Relaxed structures from a DFT study of interstitial H in amorphous In-Ga-Zn oxide (In:Ga:Zn = 3:1:2)

They can include metastable forms and reference structures, such as a clean host or a free molecule. Learned potentials proposed many of the starting structures, and made any amorphous part.

A periodic cell (Ga12HIn36O96Zn24, charge +1), relaxed in HSE06:
169
Lattice="12.9333 0 0 0 12.9333 0 0 0 12.9333" pbc="T T T"
O 4.074 11.455 0.022
O 7.142 6.689 0.199
O 8.025 4.121 0.3
O 7.129 10.593 0.327
Ga 1.094 4.942 0.44
O 5.16 2.892 0.454
O 7.626 0.726 0.61
Zn 3.283 2.431 0.787
O 10.572 12.753 0.797
O 10.322 2.984 0.928
In 6.136 4.784 0.885
O 4.321 5.635 0.89
O 12.244 5.095 1.022
In 8.914 11.554 1.077
Zn 11.168 6.728 1.194
Zn 8.525 7.726 1.229
O 0.139 0.519 1.34
O 1.82 6.535 1.285
Zn 5.931 9.248 1.325
Ga 12.909 11.625 1.254
O 12.134 8.447 1.376
In 1.288 8.616 1.377
O 1.999 3.738 1.478
O 9.662 9.636 1.618
O 1.693 10.943 1.923
In 3.627 11.79 2.014
O 5.608 12.575 2.115
O 3.062 0.917 2.238
In 10.895 1.357 2.185
In 8.967 4.244 2.224
O 9.568 6.348 2.247
Ga 7.247 1.023 2.454
In 3.175 5.344 2.601
O 7.188 8.384 2.585
Ga 11.152 9.405 2.658
O 8.768 2.15 2.809
O 4.782 10.063 2.767
O 12.202 10.867 2.826
O 6.932 4.91 2.887
O 8.072 12.212 2.946
In 1.176 1.271 3.07
O 12.498 2.505 3.124
In 12.467 4.537 3.224
O 1.627 8.651 3.438
O 6.073 1.919 3.528
Zn 4.168 1.889 3.565
O 12.109 6.591 3.717
O 4.286 6.835 3.669
In 6.261 11.296 3.7
O 4.077 3.873 3.848
O 10.415 4.297 3.779
In 6.438 6.813 3.809
O 10.703 0.342 3.99
O 1.441 5.259 3.972
Zn 8.503 8.907 3.96
In 1.027 10.696 4.123
In 3.689 8.791 4.161
O 10.451 8.888 4.259
In 10.182 6.345 4.372
Zn 9.442 2.508 4.635
In 6.286 3.681 4.626
O 0.609 12.739 4.585
O 2.429 1.85 4.757
O 3.084 10.717 4.788
In 9.103 12.197 4.803
O 8.314 7.104 4.867
In 0.771 7.246 4.877
O 7.773 10.394 4.986
In 2.335 3.874 5.235
O 5.548 8.4 5.309
O 5.516 12.258 5.403
O 8.187 0.899 5.514
O 8.219 3.783 5.646
O 6.145 5.588 5.627
Zn 11.209 9.874 5.735
In 11.794 0.567 5.777
O 0.202 9.686 5.763
O 2.565 7.637 5.917
Zn 1.808 0.47 5.988
O 10.737 2.298 6.105
In 4.414 6.653 6.121
Ga 4.127 11.35 6.169
O 5.565 2.59 6.323
O 10.562 11.717 6.282
O 0.592 3.763 6.439
O 10.318 5.871 6.518
O 3.518 4.825 6.604
In 8.075 5.716 6.598
In 6.533 0.796 6.675
In 6.852 9.254 6.681
O 12.832 6.808 6.81
O 2.907 12.326 7.096
In 12.03 4.803 7.349
O 0.328 0.779 7.355
In 9.207 2.752 7.388
Ga 4.484 3.514 7.419
O 4.924 10.235 7.44
Zn 10.969 7.426 7.616
O 7.655 7.545 7.65
O 10.906 9.32 7.594
Zn 1.589 7.131 7.732
Zn 0.274 9.898 7.687
O 3.176 2.272 7.823
Zn 1.167 2.535 7.781
O 7.753 10.643 7.977
O 4.52 7.38 8.104
O 7.88 1.442 8.2
In 9.854 10.994 8.198
Ga 3.602 0.558 8.34
O 5.36 0.077 8.355
O 8.392 4.479 8.363
O 10.956 3.386 8.69
O 1.67 8.847 8.724
In 3.682 9.183 8.807
O 5.161 4.474 8.858
O 2.323 5.821 8.97
Ga 4.125 5.989 9.223
O 12.803 10.98 9.194
In 6.097 11.207 9.165
Zn 0.47 12.779 9.164
O 9.988 6.888 9.276
O 12.403 5.692 9.379
Ga 8.228 7.394 9.383
Zn 9.96 4.85 9.536
O 0.937 3.24 9.579
O 9.857 12.41 9.582
O 2.36 0.515 9.69
Zn 6.985 4.244 9.689
H 4.393 3.679 9.985
Ga 1.046 5.058 10.033
In 8.182 0.825 10.091
Zn 11.987 2.527 10.134
O 5.049 9.741 10.233
O 7.446 6.044 10.45
O 7.68 8.715 10.535
Zn 2.315 2.355 10.555
Zn 11.369 6.815 10.702
O 2.555 10.797 10.672
O 12.503 0.697 10.784
O 7.012 2.639 10.826
O 4.013 3.229 10.771
In 0.761 9.794 10.759
O 7.13 12.045 10.79
O 4.457 6.635 10.878
O 12.184 8.461 11.101
O 9.679 1.526 11.333
Zn 7.985 10.367 11.386
O 4.952 0.599 11.52
O 10.371 5.03 11.474
In 6.182 7.616 11.5
In 3.06 12.619 11.511
In 10.804 12.628 11.505
Ga 5.409 2.355 11.653
O 1.645 5.456 11.722
Zn 3.783 9.791 11.915
O 12.673 3.182 11.972
O 9.725 10.86 12.003
Zn 8.638 5.803 12.13
O 2.268 1.445 12.318
O 2.076 8.684 12.401
Zn 0.338 1.423 12.547
In 3.224 6.849 12.532
O 12.561 10.891 12.541
In 10.988 9.31 12.554
Zn 8.605 2.299 12.736
Ga 11.256 3.986 12.703
O 9.966 7.453 12.666
O 4.843 8.462 12.887
In 6.053 12.378 12.856

A periodic cell (Ga12HIn36O96Zn24, charge +1), relaxed in r2SCAN:
169
Lattice="12.9333 0 0 0 12.9333 0 0 0 12.9333" pbc="T T T"
O 7.202 6.767 0.159
O 8.009 4.127 0.283
O 7.092 10.594 0.343
Ga 1.114 4.83 0.431
O 7.655 0.702 0.649
Zn 3.341 2.478 0.686
In 6.117 4.812 0.769
O 10.318 2.998 0.931
O 12.262 5.109 1.029
O 10.689 12.632 1.006
O 4.383 5.746 1.083
In 8.879 11.574 1.109
Zn 11.218 6.745 1.191
O 0.154 0.61 1.306
O 1.786 6.502 1.287
Zn 8.495 7.774 1.262
Zn 5.903 9.268 1.349
Ga 12.686 11.732 1.279
O 12.122 8.507 1.365
In 1.295 8.62 1.392
O 2.01 3.669 1.56
O 9.612 9.574 1.564
O 1.562 10.971 1.925
In 3.542 11.777 1.991
O 3.075 0.945 2.101
O 5.569 12.556 2.111
In 10.9 1.41 2.199
In 8.913 4.283 2.225
O 9.572 6.382 2.197
Ga 7.264 1.032 2.492
O 7.133 8.416 2.619
In 3.128 5.333 2.677
Ga 11.09 9.401 2.66
O 8.746 2.191 2.8
O 6.88 4.896 2.841
O 4.699 10.048 2.763
O 12.064 10.917 2.885
In 1.2 1.343 3.017
O 8.061 12.234 3.014
O 12.473 2.531 3.176
In 12.53 4.578 3.222
Zn 4.155 1.831 3.495
O 1.596 8.64 3.461
O 6.046 1.888 3.552
O 12.119 6.633 3.705
In 6.197 11.272 3.703
O 10.445 4.338 3.78
O 4.209 6.802 3.783
In 6.359 6.786 3.788
O 4.097 3.834 3.891
O 1.467 5.232 4.08
Zn 8.391 8.928 4.051
In 0.954 10.715 4.118
O 10.554 0.65 4.162
In 3.642 8.773 4.223
In 10.151 6.44 4.315
O 10.366 8.869 4.254
Zn 9.599 2.626 4.553
O 0.539 12.783 4.58
O 2.484 1.778 4.66
In 6.175 3.664 4.685
O 8.245 7.105 4.839
O 3.004 10.703 4.795
In 9.036 12.259 4.901
In 0.748 7.246 4.953
O 7.705 10.442 5.048
In 2.436 3.781 5.338
O 5.507 8.402 5.341
O 5.372 12.251 5.38
O 8.181 3.82 5.477
O 8.071 0.973 5.606
O 6.109 5.599 5.617
O 0.145 9.594 5.74
Zn 11.148 9.847 5.732
In 11.784 0.657 5.838
Zn 1.794 0.512 5.971
O 2.53 7.619 6.018
O 0.52 3.539 6.234
In 4.374 6.586 6.232
Ga 4.013 11.318 6.203
O 10.654 2.487 6.319
O 10.548 11.72 6.291
O 10.247 5.873 6.416
O 5.667 2.658 6.585
In 8.026 5.715 6.579
In 6.322 0.694 6.702
In 11.684 4.371 6.816
O 3.513 4.733 6.794
In 6.77 9.222 6.759
O 12.818 6.582 6.881
In 8.681 2.553 7.118
O 2.745 12.246 7.115
O 0.26 0.832 7.382
O 3.037 2.145 7.447
O 4.871 10.259 7.486
Zn 11.101 7.298 7.619
O 10.909 9.235 7.582
O 7.718 7.537 7.662
Zn 0.209 9.876 7.667
Zn 1.124 2.604 7.791
Ga 4.473 3.427 7.818
Zn 1.553 7.06 7.787
O 7.738 10.619 8.017
O 7.783 1.127 8.234
O 4.591 7.512 8.15
In 9.867 10.924 8.236
Ga 3.472 0.561 8.298
O 8.443 4.32 8.273
O 5.202 0 8.378
O 5.488 4.803 8.633
O 1.578 8.824 8.724
O 11.417 3.822 8.856
In 3.61 9.239 8.872
O 2.496 5.974 9.087
Zn 0.406 12.805 9.133
O 12.761 11.008 9.16
In 6.076 11.209 9.206
Ga 4.336 6.067 9.27
O 10.104 6.787 9.255
Ga 8.36 7.396 9.37
Zn 9.86 4.76 9.521
H 12.169 5.128 9.496
O 1.14 3.336 9.58
O 9.959 12.368 9.608
O 2.256 0.499 9.661
Zn 7.025 4.279 9.68
O 4.274 2.747 9.756
O 12.659 5.865 9.957
In 8.292 0.764 10.138
Zn 12.223 2.648 10.161
Ga 1.367 5.087 10.174
O 5.143 9.627 10.29
O 7.582 6.045 10.422
Zn 2.535 2.379 10.461
O 7.871 8.723 10.549
O 2.646 10.725 10.534
In 0.776 9.781 10.682
O 12.55 0.817 10.782
O 7.159 2.637 10.78
O 7.131 12.038 10.821
Zn 11.232 6.885 10.911
O 4.626 6.519 11.002
O 12.104 8.595 11.03
Ga 5.384 2.362 11.208
Zn 7.988 10.39 11.402
In 3.07 12.613 11.427
O 4.964 0.59 11.479
O 9.729 1.424 11.466
O 10.302 4.896 11.454
In 6.239 7.741 11.451
In 10.939 12.583 11.525
O 2.05 5.225 11.846
Zn 3.784 9.772 11.923
O 12.835 3.315 12.072
Zn 8.658 5.8 12.129
O 9.687 10.938 12.073
O 2.346 1.521 12.207
O 2.069 8.679 12.382
Zn 0.441 1.481 12.527
O 12.492 11.057 12.481
In 3.312 6.847 12.616
O 10.104 7.388 12.571
In 10.973 9.372 12.555
Zn 8.556 2.323 12.701
Ga 11.273 3.98 12.706
O 5.021 3.114 12.88
O 4.847 8.474 12.908
O 4.007 11.46 12.919
In 6.025 12.407 12.865

A periodic cell (Ga12HIn36O96Zn24, charge +1), relaxed in HSE06:
169
Lattice="12.9333 0 0 0 12.9333 0 0 0 12.9333" pbc="T T T"
O 4.029 11.47 0.006
O 7.22 6.736 0.16
O 8.006 4.107 0.298
O 7.107 10.612 0.358
Ga 1.146 4.88 0.461
O 7.633 0.704 0.662
Zn 3.334 2.472 0.673
In 6.122 4.788 0.782
O 10.328 3.006 0.939
O 12.286 5.11 1.022
O 10.665 12.65 1.006
O 4.393 5.729 1.06
In 8.887 11.566 1.118
Zn 11.233 6.751 1.188
O 0.156 0.598 1.307
O 1.818 6.511 1.321
Zn 8.514 7.75 1.266
Ga 12.705 11.728 1.281
O 12.141 8.51 1.382
In 1.306 8.611 1.422
Zn 5.917 9.271 1.367
O 2.039 3.693 1.544
O 9.633 9.582 1.575
O 1.588 10.976 1.948
In 3.558 11.777 1.996
O 3.067 0.937 2.121
O 5.568 12.553 2.13
In 10.893 1.411 2.198
In 8.916 4.273 2.227
O 9.594 6.357 2.193
Ga 7.261 1.031 2.498
O 7.157 8.391 2.618
In 3.162 5.329 2.674
Ga 11.106 9.412 2.669
O 8.746 2.188 2.794
O 6.887 4.895 2.84
O 4.715 10.051 2.785
O 12.086 10.92 2.875
In 1.191 1.32 3.023
O 8.059 12.235 3.016
O 12.483 2.529 3.139
In 12.524 4.559 3.208
Zn 4.145 1.844 3.501
O 6.042 1.903 3.542
O 1.586 8.637 3.487
O 12.132 6.594 3.705
In 6.197 11.283 3.717
O 10.446 4.324 3.782
O 4.235 6.811 3.754
In 6.377 6.781 3.79
O 4.102 3.842 3.9
O 1.475 5.208 4.054
Zn 8.416 8.918 4.057
In 0.972 10.732 4.111
O 10.553 0.658 4.161
In 3.65 8.762 4.235
In 10.171 6.424 4.309
O 10.398 8.867 4.256
Zn 9.587 2.613 4.555
O 0.537 12.796 4.579
O 2.456 1.808 4.659
In 6.174 3.66 4.688
O 8.274 7.081 4.828
O 3.011 10.678 4.809
In 0.785 7.173 4.926
In 9.028 12.27 4.891
O 7.702 10.438 5.032
In 2.428 3.793 5.333
O 5.519 8.379 5.344
O 5.366 12.251 5.385
O 8.173 3.808 5.484
O 8.053 0.958 5.612
O 6.124 5.592 5.608
In 11.763 0.62 5.845
O 0.151 9.752 5.773
Zn 11.157 9.842 5.775
Zn 1.78 0.539 5.977
O 2.557 7.591 5.984
In 4.394 6.569 6.224
Ga 4.008 11.318 6.207
O 10.625 2.449 6.333
O 0.513 3.621 6.262
O 10.516 11.751 6.289
O 10.265 5.846 6.407
O 5.663 2.646 6.584
In 8.042 5.713 6.566
In 6.312 0.688 6.703
In 11.623 4.308 6.813
O 3.528 4.72 6.776
O 12.828 6.709 6.847
In 6.769 9.218 6.751
In 8.65 2.547 7.117
O 2.73 12.246 7.104
O 0.24 0.859 7.371
O 3.02 2.139 7.447
O 10.671 9.214 7.532
O 4.865 10.246 7.467
Zn 11.093 7.325 7.599
Zn 0.45 10.032 7.617
O 7.689 7.519 7.655
Zn 1.116 2.636 7.788
Ga 4.465 3.409 7.813
Zn 1.554 7.096 7.778
O 7.685 10.631 8.001
O 4.593 7.477 8.135
O 7.772 1.123 8.233
In 9.796 10.932 8.207
Ga 3.455 0.557 8.298
O 8.445 4.319 8.259
O 5.179 12.916 8.352
O 5.45 4.773 8.664
O 1.654 8.865 8.713
O 11.407 3.821 8.853
In 3.669 9.203 8.864
O 2.475 5.973 9.073
O 12.816 11.013 9.127
Zn 0.388 12.835 9.144
In 6.06 11.221 9.203
Ga 4.311 6.054 9.267
O 10.092 6.801 9.251
Ga 8.346 7.399 9.358
Zn 9.863 4.783 9.516
H 12.158 5.131 9.483
O 1.139 3.347 9.59
O 9.932 12.331 9.61
O 2.259 0.482 9.668
O 4.269 2.697 9.747
Zn 7.024 4.273 9.664
O 12.642 5.865 9.942
In 8.276 0.747 10.13
Zn 12.217 2.659 10.177
Ga 1.35 5.101 10.175
O 5.112 9.676 10.28
O 7.587 6.038 10.414
Zn 2.524 2.361 10.451
O 7.826 8.718 10.538
O 2.608 10.745 10.618
In 0.775 9.805 10.664
O 12.513 0.802 10.782
O 7.146 2.624 10.763
O 7.123 12.03 10.812
Zn 11.231 6.917 10.893
O 4.6 6.569 10.979
O 12.144 8.609 11.058
Ga 5.381 2.346 11.203
Zn 7.986 10.385 11.409
In 3.078 12.614 11.445
O 4.967 0.579 11.5
O 9.693 1.391 11.464
O 10.303 4.895 11.464
In 6.256 7.698 11.471
In 10.907 12.576 11.527
O 2.017 5.279 11.847
Zn 3.788 9.778 11.947
O 12.803 3.288 12.052
Zn 8.659 5.771 12.125
O 9.692 10.918 12.082
O 2.337 1.506 12.204
O 2.106 8.667 12.445
Zn 0.429 1.471 12.522
O 12.478 11.062 12.497
In 3.329 6.863 12.626
O 10.129 7.408 12.571
In 10.998 9.379 12.571
Zn 8.552 2.305 12.712
Ga 11.28 3.986 12.714
O 5.019 3.115 12.865
O 4.893 8.476 12.899
In 6.03 12.404 12.881

A periodic cell (Ga12HIn36O96Zn24, charge +1), relaxed in r2SCAN:
169
Lattice="12.9333 0 0 0 12.9333 0 0 0 12.9333" pbc="T T T"
O 4.816 8.466 0.012
O 4.017 11.501 0.003
O 7.132 6.741 0.212
O 7.994 4.135 0.263
O 7.088 10.607 0.323
Ga 1.092 4.915 0.504
O 7.657 0.728 0.649
Zn 3.324 2.511 0.635
In 6.096 4.805 0.762
O 10.266 3.038 0.904
O 10.654 12.686 0.874
O 4.286 5.625 0.999
O 12.238 5.074 1.071
In 8.889 11.565 1.08
Ga 12.854 11.675 1.23
O 0.19 0.564 1.263
O 1.79 6.522 1.343
Zn 11.186 6.719 1.251
Zn 8.509 7.751 1.264
O 12.126 8.472 1.412
In 1.292 8.625 1.417
Zn 5.929 9.258 1.35
O 1.977 3.662 1.533
O 9.635 9.626 1.613
O 1.63 10.958 1.942
In 3.593 11.814 2.006
O 3.096 0.978 2.091
In 10.843 1.421 2.118
O 5.601 12.588 2.127
In 8.907 4.272 2.216
O 9.553 6.372 2.273
Ga 7.266 0.988 2.519
O 7.165 8.409 2.627
In 3.146 5.324 2.703
Ga 11.117 9.412 2.672
O 8.831 2.089 2.815
O 4.728 10.059 2.758
O 12.121 10.939 2.849
O 6.887 4.88 2.858
In 1.203 1.364 2.967
O 8.063 12.164 2.98
O 12.401 2.445 3.164
In 12.458 4.49 3.329
Zn 4.157 1.91 3.477
O 6.06 1.994 3.464
O 1.6 8.658 3.488
H 11.291 12.176 3.495
O 12.114 6.567 3.739
O 4.258 6.837 3.707
In 6.214 11.26 3.71
O 10.362 4.29 3.796
In 6.403 6.782 3.804
O 10.766 0.015 3.854
O 4.095 3.871 3.945
Zn 8.46 8.886 4.029
O 1.453 5.18 4.078
In 3.681 8.783 4.232
In 1.042 10.719 4.153
O 10.424 8.888 4.276
In 10.167 6.351 4.398
O 2.433 1.834 4.63
Zn 9.344 2.589 4.626
O 0.597 12.775 4.557
In 6.189 3.679 4.739
O 3.09 10.731 4.816
O 8.289 7.094 4.894
In 0.795 7.193 4.909
In 8.985 12.144 4.914
O 7.721 10.367 5.046
O 8.057 0.931 5.331
In 2.422 3.791 5.411
O 5.521 8.396 5.371
O 5.503 12.27 5.407
O 6.138 5.617 5.638
O 8.184 3.776 5.694
In 11.826 0.491 5.789
O 0.181 9.737 5.794
Zn 11.192 9.846 5.754
Zn 1.865 0.525 5.963
O 10.648 2.132 5.985
O 2.567 7.624 5.968
Ga 4.117 11.384 6.216
In 4.422 6.628 6.262
O 10.528 11.699 6.288
O 0.496 3.721 6.378
O 5.544 2.654 6.534
O 10.325 5.872 6.535
In 8.047 5.718 6.646
In 6.51 0.836 6.682
O 3.526 4.804 6.8
In 6.795 9.256 6.768
O 12.858 6.84 6.867
O 2.881 12.341 7.12
O 0.287 0.716 7.353
O 2.962 2.204 7.399
In 9.258 2.751 7.395
In 12.082 4.863 7.403
O 4.911 10.285 7.515
Zn 10.965 7.428 7.621
O 10.915 9.312 7.614
O 7.667 7.555 7.694
Zn 0.241 9.898 7.716
Zn 1.015 2.494 7.763
Ga 4.431 3.46 7.8
Zn 1.642 7.145 7.787
O 7.755 10.669 8.017
O 8.051 1.259 8.097
O 4.47 7.509 8.201
O 5.34 0.114 8.34
Ga 3.59 0.693 8.311
In 9.86 10.974 8.253
O 8.456 4.463 8.387
O 11.002 3.359 8.665
O 5.396 4.787 8.729
O 1.612 8.859 8.764
In 3.629 9.311 8.927
O 2.366 5.885 9.084
Zn 0.459 12.743 9.142
O 12.745 10.964 9.241
In 6.088 11.277 9.203
Ga 4.194 6.047 9.294
O 10.035 6.878 9.285
O 12.434 5.678 9.444
Ga 8.283 7.408 9.414
O 2.296 0.478 9.615
O 0.959 3.256 9.55
Zn 9.99 4.825 9.556
O 9.959 12.416 9.61
O 4.206 2.599 9.667
Zn 7.007 4.321 9.701
In 8.293 0.824 10.06
Zn 12.01 2.522 10.137
Ga 1.087 5.055 10.091
O 5.145 9.724 10.328
Zn 2.42 2.375 10.391
O 7.498 6.083 10.489
O 7.79 8.736 10.579
O 2.626 10.73 10.588
O 7.115 2.622 10.718
Zn 11.38 6.791 10.745
O 12.551 0.711 10.775
In 0.769 9.758 10.759
O 7.184 12.092 10.805
O 4.522 6.571 10.997
Ga 5.343 2.332 11.142
O 12.189 8.43 11.153
O 4.971 0.557 11.432
O 9.743 1.516 11.389
Zn 7.979 10.409 11.386
In 3.065 12.627 11.416
O 10.372 5.043 11.472
In 6.191 7.718 11.494
In 10.893 12.595 11.536
O 1.727 5.373 11.79
O 12.681 3.217 11.959
Zn 3.795 9.801 11.969
O 9.716 10.88 12.035
Zn 8.65 5.858 12.146
O 2.328 1.545 12.165
O 2.066 8.7 12.421
Zn 0.416 1.47 12.48
O 12.541 10.93 12.505
In 3.236 6.845 12.601
In 10.96 9.3 12.566
Zn 8.528 2.327 12.659
Ga 11.258 4.005 12.703
O 9.977 7.423 12.706
O 4.998 3.112 12.798
In 6.041 12.433 12.854

A periodic cell (Ga12HIn36O96Zn24, charge +1), relaxed in HSE06:
169
Lattice="12.9333 0 0 0 12.9333 0 0 0 12.9333" pbc="T T T"
O 4.858 8.474 0.005
O 4.041 11.508 0.018
O 7.141 6.703 0.211
O 7.988 4.118 0.275
O 7.107 10.63 0.327
Ga 1.109 4.926 0.504
Zn 3.31 2.494 0.619
O 7.619 0.75 0.656
In 6.098 4.783 0.767
O 10.576 12.758 0.818
O 10.269 3.049 0.905
O 4.306 5.632 0.99
O 12.254 5.078 1.06
In 8.895 11.564 1.081
Zn 11.187 6.721 1.245
O 0.193 0.522 1.271
Zn 8.519 7.72 1.265
Ga 0.022 11.632 1.252
O 1.812 6.511 1.356
O 12.138 8.458 1.446
In 1.293 8.585 1.449
Zn 5.941 9.272 1.366
O 2.006 3.682 1.512
O 9.672 9.654 1.609
O 1.687 10.954 1.997
In 3.624 11.819 2.009
O 3.085 0.968 2.112
In 10.832 1.422 2.109
O 5.605 12.591 2.142
In 8.906 4.26 2.216
O 9.568 6.343 2.271
Ga 7.262 0.993 2.524
O 7.186 8.384 2.62
In 3.169 5.314 2.691
Ga 11.136 9.43 2.682
O 8.834 2.087 2.812
O 4.753 10.07 2.786
O 12.158 10.941 2.85
O 6.891 4.877 2.855
In 1.19 1.325 2.984
O 8.064 12.164 2.97
O 12.413 2.444 3.106
In 12.451 4.475 3.302
Zn 4.149 1.919 3.482
O 6.058 2.01 3.458
O 1.594 8.646 3.512
H 11.315 12.183 3.486
O 4.273 6.844 3.679
In 6.219 11.285 3.729
O 10.779 0.009 3.84
O 10.365 4.275 3.79
O 12.118 6.527 3.762
In 6.411 6.774 3.798
O 4.094 3.877 3.946
O 1.455 5.154 4.049
Zn 8.469 8.878 4.036
In 3.693 8.771 4.237
In 1.065 10.719 4.181
O 10.435 8.907 4.276
In 10.172 6.322 4.391
O 2.408 1.853 4.629
Zn 9.328 2.571 4.633
O 0.598 12.778 4.574
In 6.187 3.678 4.74
O 3.096 10.693 4.848
In 0.823 7.124 4.89
O 8.306 7.07 4.878
In 8.989 12.146 4.89
O 7.718 10.369 5.036
O 8.026 0.902 5.304
In 2.414 3.798 5.4
O 5.527 8.373 5.374
O 5.494 12.275 5.411
O 6.147 5.614 5.628
O 8.183 3.775 5.699
In 11.819 0.469 5.804
O 0.178 9.844 5.834
Zn 11.198 9.854 5.77
O 2.578 7.584 5.944
Zn 1.861 0.548 5.983
O 10.625 2.089 5.99
Ga 4.117 11.388 6.225
In 4.434 6.615 6.258
O 10.5 11.716 6.281
O 0.502 3.762 6.394
O 5.538 2.653 6.527
O 10.332 5.879 6.533
In 8.056 5.722 6.633
In 6.509 0.846 6.674
O 3.535 4.795 6.776
O 12.862 6.863 6.847
In 6.787 9.253 6.759
O 2.893 12.359 7.119
O 0.271 0.731 7.359
O 2.949 2.203 7.399
In 9.271 2.771 7.398
In 12.09 4.901 7.403
O 4.911 10.273 7.502
Zn 10.942 7.452 7.612
O 10.852 9.33 7.61
O 7.662 7.552 7.682
Zn 0.304 9.949 7.734
Zn 1.005 2.514 7.761
Ga 4.416 3.452 7.787
Zn 1.645 7.166 7.777
O 7.731 10.656 8.008
O 8.05 1.289 8.075
O 4.464 7.492 8.187
In 9.816 10.988 8.228
O 5.343 0.107 8.321
Ga 3.596 0.706 8.324
O 8.459 4.479 8.373
O 11.007 3.387 8.65
O 5.351 4.76 8.759
O 1.652 8.875 8.762
In 3.653 9.294 8.917
O 2.356 5.881 9.067
In 6.082 11.282 9.19
Zn 0.45 12.75 9.159
Ga 4.175 6.048 9.293
O 10.022 6.901 9.287
O 12.769 10.961 9.268
O 12.435 5.691 9.437
Ga 8.264 7.415 9.408
Zn 9.996 4.851 9.546
O 2.302 0.454 9.621
O 4.191 2.546 9.65
O 0.957 3.264 9.56
O 9.914 12.409 9.594
Zn 7.001 4.32 9.674
In 8.252 0.832 10.031
Zn 12.006 2.536 10.14
Ga 1.085 5.065 10.088
O 5.105 9.784 10.305
Zn 2.402 2.348 10.389
O 7.5 6.079 10.481
O 7.737 8.735 10.57
O 7.082 2.617 10.684
Zn 11.38 6.819 10.729
O 2.59 10.734 10.66
O 12.503 0.702 10.781
In 0.761 9.775 10.798
O 7.178 12.092 10.785
O 4.498 6.623 10.979
Ga 5.327 2.323 11.132
O 12.207 8.435 11.187
O 9.692 1.531 11.347
Zn 7.985 10.411 11.384
In 3.077 12.618 11.424
O 4.969 0.553 11.452
O 10.383 5.052 11.474
In 6.205 7.675 11.518
In 10.819 12.634 11.521
O 1.715 5.394 11.786
O 12.661 3.193 11.963
Zn 3.803 9.803 11.985
O 9.735 10.873 12.022
Zn 8.653 5.835 12.141
O 2.31 1.513 12.164
Zn 0.395 1.441 12.483
O 2.092 8.684 12.482
In 3.25 6.853 12.612
In 10.977 9.31 12.593
O 12.58 10.875 12.567
Zn 8.524 2.313 12.668
Ga 11.263 4.012 12.706
O 9.977 7.445 12.718
O 4.979 3.124 12.774
In 6.05 12.436 12.86
